Relaxed structures: Fm-3m BaSe(100) on P21 HfZrO4(001) [ferroelectric hafnia (100)]

5 cells of BaSe(100) on 4 of HfZrO4(001), with [031] along [100]; the film is strained by −3.1% and −3.5% in the plane and +1.2% along its normal. The learned potential PET-MAD placed the film on the substrate, for up to three pairs of terminations. DFT then relaxed up to 6 Å on each side of the interface, with the rest of the substrate held and the rest of the film rigid, and the same atoms of each slab alone.

The interface (30 Ba, 32 Hf, 128 O, 30 Se and 32 Zr atoms), relaxed in r2SCAN+rVV10:
252
Lattice="10.0787 0 0 0 10.1206 0 0 0 53.76" pbc="T T F"
O 5.006 1.251 6.981
O 10.046 1.251 6.981
O 5.006 6.311 6.981
O 10.046 6.311 6.981
O 2.551 3.938 7.155
O 7.59 3.938 7.155
O 2.551 8.998 7.155
O 7.59 8.998 7.155
Zr 3.819 2.526 7.938
Zr 8.859 2.526 7.938
Zr 3.819 7.587 7.938
Zr 8.859 7.587 7.938
Zr 1.22 0.051 8.089
Zr 6.26 0.051 8.089
Zr 1.22 5.111 8.089
Zr 6.26 5.111 8.089
O 2.286 1.614 8.791
O 7.326 1.614 8.791
O 2.286 6.674 8.791
O 7.326 6.674 8.791
O 4.958 3.786 9.062
O 9.998 3.786 9.062
O 4.958 8.847 9.062
O 9.998 8.847 9.062
O 4.916 1.265 9.585
O 9.955 1.265 9.585
O 4.916 6.325 9.585
O 9.955 6.325 9.585
O 2.312 4.186 9.909
O 7.351 4.186 9.909
O 2.312 9.246 9.909
O 7.351 9.246 9.909
Hf 1.201 2.529 10.516
Hf 6.24 2.529 10.516
Hf 1.201 7.589 10.516
Hf 6.24 7.589 10.516
Hf 3.86 0.02 10.834
Hf 8.899 0.02 10.834
Hf 3.86 5.081 10.834
Hf 8.899 5.081 10.834
O 2.828 1.747 11.41
O 7.867 1.747 11.41
O 2.828 6.807 11.41
O 7.867 6.807 11.41
O 0.189 3.791 11.819
O 5.228 3.791 11.819
O 0.189 8.852 11.819
O 5.228 8.852 11.819
O 0.182 1.266 12.136
O 5.221 1.266 12.136
O 0.182 6.327 12.136
O 5.221 6.327 12.136
O 2.894 4.362 12.622
O 7.934 4.362 12.622
O 2.894 9.422 12.622
O 7.934 9.422 12.622
Zr 3.859 2.51 13.153
Zr 8.898 2.51 13.153
Zr 3.859 7.57 13.153
Zr 8.898 7.57 13.153
Zr 1.175 5.04 13.483
Zr 6.215 5.04 13.483
Zr 1.175 10.1 13.483
Zr 6.215 10.1 13.483
O 2.14 1.832 14.014
O 7.179 1.832 14.014
O 2.14 6.892 14.014
O 7.179 6.892 14.014
O 4.842 3.784 14.556
O 9.881 3.784 14.556
O 4.842 8.844 14.556
O 9.881 8.844 14.556
O 4.833 1.252 14.726
O 9.872 1.252 14.726
O 4.833 6.313 14.726
O 9.872 6.313 14.726
O 2.173 4.335 15.252
O 7.212 4.335 15.252
O 2.173 9.395 15.252
O 7.212 9.395 15.252
Hf 1.164 2.516 15.774
Hf 6.203 2.516 15.774
Hf 1.164 7.576 15.774
Hf 6.203 7.576 15.774
Hf 3.871 5.046 16.109
Hf 8.91 5.046 16.109
Hf 3.871 10.106 16.109
Hf 8.91 10.106 16.109
O 2.862 1.805 16.631
O 7.901 1.805 16.631
O 2.862 6.865 16.631
O 7.901 6.865 16.631
O 0.202 3.782 17.157
O 5.241 3.782 17.157
O 0.202 8.843 17.157
O 5.241 8.843 17.157
O 0.193 1.254 17.326
O 5.232 1.254 17.326
O 0.193 6.314 17.326
O 5.232 6.314 17.326
O 2.895 4.362 17.869
O 7.935 4.362 17.869
O 2.895 9.422 17.869
O 7.935 9.422 17.869
Zr 3.86 2.51 18.4
Zr 8.899 2.51 18.4
Zr 3.86 7.57 18.4
Zr 8.899 7.57 18.4
Zr 1.176 5.04 18.73
Zr 6.216 5.04 18.73
Zr 1.176 10.1 18.73
Zr 6.216 10.1 18.73
O 2.141 1.832 19.26
O 7.18 1.832 19.26
O 2.141 6.892 19.26
O 7.18 6.892 19.26
O 4.843 3.784 19.803
O 9.882 3.784 19.803
O 4.843 8.844 19.803
O 9.882 8.844 19.803
O 4.834 1.252 19.973
O 9.873 1.252 19.973
O 4.834 6.313 19.973
O 9.873 6.313 19.973
O 2.174 4.335 20.498
O 7.213 4.335 20.498
O 2.174 9.395 20.498
O 7.213 9.395 20.498
Hf 1.165 2.516 21.02
Hf 6.204 2.516 21.02
Hf 1.165 7.576 21.02
Hf 6.204 7.576 21.02
Hf 3.872 5.046 21.356
Hf 8.912 5.046 21.356
Hf 3.872 10.106 21.356
Hf 8.912 10.106 21.356
O 2.863 1.805 21.878
O 7.902 1.805 21.878
O 2.863 6.865 21.878
O 7.902 6.865 21.878
O 5.242 3.811 22.346
O 0.183 8.849 22.32
O 0.171 3.759 22.417
O 5.257 8.871 22.357
O 0.199 1.245 22.583
O 5.212 1.278 22.633
O 0.22 6.3 22.648
O 5.224 6.355 22.637
O 2.801 4.256 23.053
O 7.941 4.365 23.143
O 2.869 9.36 23.09
O 7.965 9.424 23.155
Zr 3.816 2.535 23.638
Zr 8.965 7.597 23.648
Zr 8.898 2.48 23.711
Zr 3.882 7.646 23.682
Zr 6.268 5.121 23.939
Zr 1.14 10.074 23.926
Zr 6.338 0.133 24.005
Zr 1.153 4.952 24.034
O 2.212 1.624 24.588
O 7.15 1.953 24.571
O 2.466 6.5 24.649
O 7.422 6.796 24.675
O 4.816 3.943 24.82
O 0.118 8.639 24.841
O 5.011 8.979 24.919
O 9.835 3.73 25.109
O 9.812 1.109 25.243
O 4.811 1.387 25.376
O 10.056 6.288 25.406
O 5.023 6.5 25.371
O 2.18 4.033 25.72
O 2.406 9.084 25.701
O 7.142 4.361 25.809
O 7.398 9.475 25.85
Hf 3.65 5.262 26.25
Hf 1.139 2.33 26.279
Hf 5.955 2.837 26.338
Hf 6.328 7.851 26.337
Hf 1.168 7.696 26.442
Hf 3.853 0.004 26.5
Hf 8.694 5.333 26.486
Hf 8.709 0.336 27.199
O 2.611 1.327 27.296
O 7.175 1.784 27.437
O 4.759 4.086 27.438
O 2.568 6.488 27.354
O 7.713 6.806 27.351
O 9.967 8.775 27.505
O 5.06 8.922 27.546
O 10.052 1.636 27.739
Se 10.075 4.519 28.492
Ba 1.31 1.018 29.832
Ba 3.232 5.179 29.828
Ba 9.128 7.296 29.826
Se 8.185 0.101 29.93
Ba 7.123 3.13 29.886
Se 2.122 8.165 30.228
Ba 5.132 9.146 30.194
Se 4.223 2.096 30.266
Se 6.165 6.147 30.263
Ba 8.208 0.072 33.342
Se 1.112 1.157 33.316
Se 7.244 3.106 33.306
Se 3.1 5.147 33.332
Se 9.192 7.15 33.328
Ba 4.17 2.13 33.412
Ba 6.157 6.136 33.413
Ba 2.131 8.201 33.395
Ba 0.128 4.157 33.537
Se 5.186 9.198 33.496
Se 8.19 0.093 36.735
Ba 1.135 1.105 36.735
Se 4.159 2.117 36.735
Ba 7.182 3.129 36.735
Se 0.127 4.141 36.735
Ba 3.151 5.153 36.735
Se 6.175 6.165 36.735
Ba 9.198 7.177 36.735
Se 2.143 8.19 36.735
Ba 5.167 9.202 36.735
Ba 8.19 0.093 40.081
Se 1.135 1.105 40.081
Ba 4.159 2.117 40.081
Se 7.182 3.129 40.081
Ba 0.127 4.141 40.081
Se 3.151 5.153 40.081
Ba 6.175 6.165 40.081
Se 9.198 7.177 40.081
Ba 2.143 8.19 40.081
Se 5.167 9.202 40.081
Se 8.195 0.09 43.429
Ba 1.138 1.104 43.43
Se 4.163 2.115 43.429
Ba 7.186 3.128 43.43
Se 0.132 4.139 43.429
Ba 3.154 5.152 43.43
Se 6.179 6.163 43.429
Ba 9.201 7.176 43.43
Se 2.148 8.187 43.429
Ba 5.17 9.2 43.43
Ba 8.195 0.095 46.709
Se 1.142 1.105 46.727
Ba 4.164 2.119 46.709
Se 7.189 3.13 46.727
Ba 0.132 4.143 46.709
Se 3.158 5.154 46.727
Ba 6.179 6.167 46.709
Se 9.205 7.178 46.727
Ba 2.148 8.191 46.709
Se 5.174 9.202 46.727

The strained slab of Fm-3m BaSe(100) alone (30 Ba and 30 Se atoms), relaxed in r2SCAN+rVV10:
60
Lattice="10.0787 0 0 0 10.1206 0 0 0 30.24" pbc="T T F"
Se 8.19 0.107 6.801
Ba 1.134 1.118 6.816
Se 4.159 2.131 6.799
Ba 7.18 3.143 6.819
Se 0.124 4.154 6.8
Ba 3.151 5.167 6.818
Se 6.175 6.18 6.8
Ba 9.197 7.192 6.821
Se 2.143 8.203 6.8
Ba 5.166 9.215 6.816
Ba 8.187 0.108 10.098
Se 1.133 1.12 10.098
Ba 4.155 2.131 10.095
Se 7.18 3.145 10.099
Ba 0.124 4.155 10.091
Se 3.149 5.169 10.1
Ba 6.171 6.18 10.097
Se 9.196 7.193 10.101
Ba 2.14 8.204 10.096
Se 5.164 9.217 10.098
Se 8.186 0.105 13.449
Ba 1.131 1.117 13.449
Se 4.155 2.129 13.449
Ba 7.178 3.141 13.449
Se 0.123 4.153 13.449
Ba 3.147 5.165 13.449
Se 6.17 6.177 13.449
Ba 9.194 7.189 13.449
Se 2.139 8.201 13.449
Ba 5.162 9.214 13.449
Ba 8.186 0.105 16.794
Se 1.131 1.117 16.794
Ba 4.155 2.129 16.794
Se 7.178 3.141 16.794
Ba 0.123 4.153 16.794
Se 3.147 5.165 16.794
Ba 6.17 6.177 16.794
Se 9.194 7.189 16.794
Ba 2.139 8.201 16.794
Se 5.162 9.214 16.794
Se 8.191 0.102 20.143
Ba 1.134 1.116 20.143
Se 4.159 2.127 20.143
Ba 7.181 3.14 20.143
Se 0.128 4.151 20.143
Ba 3.15 5.164 20.143
Se 6.175 6.175 20.143
Ba 9.197 7.188 20.143
Se 2.143 8.199 20.143
Ba 5.166 9.212 20.143
Ba 8.191 0.107 23.422
Se 1.138 1.117 23.441
Ba 4.159 2.131 23.422
Se 7.185 3.142 23.441
Ba 0.128 4.155 23.422
Se 3.154 5.166 23.441
Ba 6.175 6.179 23.422
Se 9.201 7.19 23.441
Ba 2.144 8.203 23.422
Se 5.169 9.214 23.441

The interface (30 Ba, 32 Hf, 128 O, 30 Se and 32 Zr atoms), relaxed in r2SCAN+rVV10:
252
Lattice="10.0787 0 0 0 10.1206 0 0 0 53.76" pbc="T T F"
O 0.007 1.216 6.99
O 5.047 1.216 6.99
O 0.007 6.276 6.99
O 5.047 6.276 6.99
O 2.485 3.902 7.18
O 7.525 3.902 7.18
O 2.485 8.962 7.18
O 7.525 8.962 7.18
Hf 1.207 2.496 7.919
Hf 6.246 2.496 7.919
Hf 1.207 7.556 7.919
Hf 6.246 7.556 7.919
Hf 3.809 0.032 8.102
Hf 8.849 0.032 8.102
Hf 3.809 5.092 8.102
Hf 8.849 5.092 8.102
O 2.71 1.572 8.786
O 7.749 1.572 8.786
O 2.71 6.633 8.786
O 7.749 6.633 8.786
O 0.101 3.769 9.027
O 5.141 3.769 9.027
O 0.101 8.83 9.027
O 5.141 8.83 9.027
O 0.096 1.246 9.573
O 5.136 1.246 9.573
O 0.096 6.306 9.573
O 5.136 6.306 9.573
O 2.776 4.206 9.915
O 7.816 4.206 9.915
O 2.776 9.267 9.915
O 7.816 9.267 9.915
Zr 3.832 2.51 10.53
Zr 8.871 2.51 10.53
Zr 3.832 7.57 10.53
Zr 8.871 7.57 10.53
Zr 1.189 0.005 10.822
Zr 6.229 0.005 10.822
Zr 1.189 5.065 10.822
Zr 6.229 5.065 10.822
O 2.172 1.769 11.411
O 7.212 1.769 11.411
O 2.172 6.83 11.411
O 7.212 6.83 11.411
O 4.861 3.786 11.845
O 9.9 3.786 11.845
O 4.861 8.846 11.845
O 9.9 8.846 11.845
O 4.843 1.26 12.149
O 9.882 1.26 12.149
O 4.843 6.321 12.149
O 9.882 6.321 12.149
O 2.172 4.335 12.628
O 7.211 4.335 12.628
O 2.172 9.395 12.628
O 7.211 9.395 12.628
Hf 1.163 2.516 13.15
Hf 6.202 2.516 13.15
Hf 1.163 7.576 13.15
Hf 6.202 7.576 13.15
Hf 3.87 5.046 13.485
Hf 8.909 5.046 13.485
Hf 3.87 10.106 13.485
Hf 8.909 10.106 13.485
O 2.861 1.805 14.007
O 7.9 1.805 14.007
O 2.861 6.865 14.007
O 7.9 6.865 14.007
O 0.201 3.782 14.532
O 5.24 3.782 14.532
O 0.201 8.843 14.532
O 5.24 8.843 14.532
O 0.192 1.254 14.702
O 5.231 1.254 14.702
O 0.192 6.314 14.702
O 5.231 6.314 14.702
O 2.894 4.362 15.245
O 7.934 4.362 15.245
O 2.894 9.422 15.245
O 7.934 9.422 15.245
Zr 3.859 2.51 15.776
Zr 8.898 2.51 15.776
Zr 3.859 7.57 15.776
Zr 8.898 7.57 15.776
Zr 1.175 5.04 16.106
Zr 6.215 5.04 16.106
Zr 1.175 10.1 16.106
Zr 6.215 10.1 16.106
O 2.14 1.832 16.636
O 7.179 1.832 16.636
O 2.14 6.892 16.636
O 7.179 6.892 16.636
O 4.842 3.784 17.179
O 9.881 3.784 17.179
O 4.842 8.844 17.179
O 9.881 8.844 17.179
O 4.833 1.252 17.349
O 9.872 1.252 17.349
O 4.833 6.313 17.349
O 9.872 6.313 17.349
O 2.173 4.335 17.874
O 7.212 4.335 17.874
O 2.173 9.395 17.874
O 7.212 9.395 17.874
Hf 1.164 2.516 18.396
Hf 6.203 2.516 18.396
Hf 1.164 7.576 18.396
Hf 6.203 7.576 18.396
Hf 3.871 5.046 18.732
Hf 8.91 5.046 18.732
Hf 3.871 10.106 18.732
Hf 8.91 10.106 18.732
O 2.862 1.805 19.254
O 7.901 1.805 19.254
O 2.862 6.865 19.254
O 7.901 6.865 19.254
O 0.202 3.782 19.779
O 5.241 3.782 19.779
O 0.202 8.843 19.779
O 5.241 8.843 19.779
O 0.193 1.254 19.949
O 5.232 1.254 19.949
O 0.193 6.314 19.949
O 5.232 6.314 19.949
O 2.895 4.362 20.492
O 7.935 4.362 20.492
O 2.895 9.422 20.492
O 7.935 9.422 20.492
Zr 3.86 2.51 21.022
Zr 8.899 2.51 21.022
Zr 3.86 7.57 21.022
Zr 8.899 7.57 21.022
Zr 1.176 5.04 21.353
Zr 6.216 5.04 21.353
Zr 1.176 10.1 21.353
Zr 6.216 10.1 21.353
O 2.141 1.832 21.883
O 7.18 1.832 21.883
O 2.141 6.892 21.883
O 7.18 6.892 21.883
O 9.899 8.857 22.341
O 4.852 3.784 22.38
O 9.899 3.782 22.37
O 4.85 8.859 22.355
O 4.824 6.321 22.646
O 9.854 6.317 22.64
O 4.874 1.247 22.709
O 9.906 1.245 22.708
O 2.205 4.282 23.104
O 7.248 4.26 23.083
O 7.234 9.363 23.128
O 2.185 9.379 23.16
Hf 1.248 2.502 23.683
Hf 6.272 2.518 23.681
Hf 1.101 7.616 23.651
Hf 6.133 7.643 23.666
Hf 8.85 0.035 24.024
Hf 3.796 0.07 24.03
Hf 3.866 5.019 23.97
Hf 8.907 5.004 23.951
O 2.895 1.816 24.595
O 7.886 1.752 24.617
O 7.615 6.6 24.624
O 2.629 6.681 24.597
O 0.217 3.778 24.885
O 5.259 3.791 24.914
O 10.062 8.804 24.879
O 5.029 8.872 24.92
O 0.009 6.314 25.289
O 5.055 6.391 25.28
O 0.22 1.2 25.529
O 5.257 1.261 25.569
O 7.947 4.138 25.706
O 2.95 4.251 25.766
O 7.648 9.239 25.771
O 2.664 9.344 25.865
Zr 6.419 5.262 26.3
Zr 3.718 7.654 26.317
Zr 8.808 7.68 26.308
Zr 9.05 2.624 26.424
Zr 1.316 5.159 26.363
Zr 4.049 2.685 26.531
Zr 6.221 0.035 26.86
Zr 1.24 0.071 26.932
O 2.436 1.735 27.306
O 2.263 6.681 27.294
O 7.951 1.297 27.418
O 7.626 6.429 27.389
O 0.342 3.842 27.467
O 5.195 4.289 27.477
O 10.054 8.613 27.512
O 4.993 8.658 27.541
Se 5.174 1.618 28.973
Se 1.218 0.008 29.826
Ba 1.976 3.043 29.772
Ba 0.135 7.032 29.854
Ba 6.154 5.064 29.954
Ba 8.201 0.99 30.11
Ba 4.195 8.891 30.133
Se 7.234 8.143 30.248
Se 9.061 3.995 30.321
Se 3.141 5.918 30.335
Se 2.15 2.928 33.341
Se 8.154 0.961 33.446
Se 6.147 4.962 33.41
Se 0.127 7.06 33.396
Ba 7.179 8.01 33.442
Se 4.139 9.076 33.436
Ba 1.108 10.063 33.392
Ba 5.147 1.969 33.536
Ba 9.204 4.016 33.456
Ba 3.121 5.984 33.471
Ba 8.171 0.949 36.775
Se 5.147 1.961 36.775
Ba 2.124 2.973 36.775
Se 9.179 3.985 36.775
Ba 6.155 4.997 36.775
Se 3.131 6.01 36.775
Ba 0.108 7.022 36.775
Se 7.163 8.034 36.775
Ba 4.139 9.046 36.775
Se 1.116 10.058 36.775
Se 8.171 0.949 40.121
Ba 5.147 1.961 40.121
Se 2.124 2.973 40.121
Ba 9.179 3.985 40.121
Se 6.155 4.997 40.121
Ba 3.131 6.01 40.121
Se 0.108 7.022 40.121
Ba 7.163 8.034 40.121
Se 4.139 9.046 40.121
Ba 1.116 10.058 40.121
Ba 8.174 0.951 43.47
Se 5.152 1.964 43.469
Ba 2.127 2.975 43.47
Se 9.183 3.988 43.469
Ba 6.158 4.999 43.47
Se 3.136 6.012 43.469
Ba 0.111 7.023 43.47
Se 7.168 8.036 43.469
Ba 4.142 9.047 43.47
Se 1.12 10.06 43.469
Ba 5.152 1.96 46.749
Ba 9.184 3.984 46.749
Ba 3.136 6.008 46.749
Ba 7.168 8.032 46.749
Ba 1.121 10.056 46.749
Se 8.178 0.949 46.767
Se 2.13 2.973 46.767
Se 6.162 4.997 46.767
Se 0.115 7.021 46.767
Se 4.146 9.045 46.767
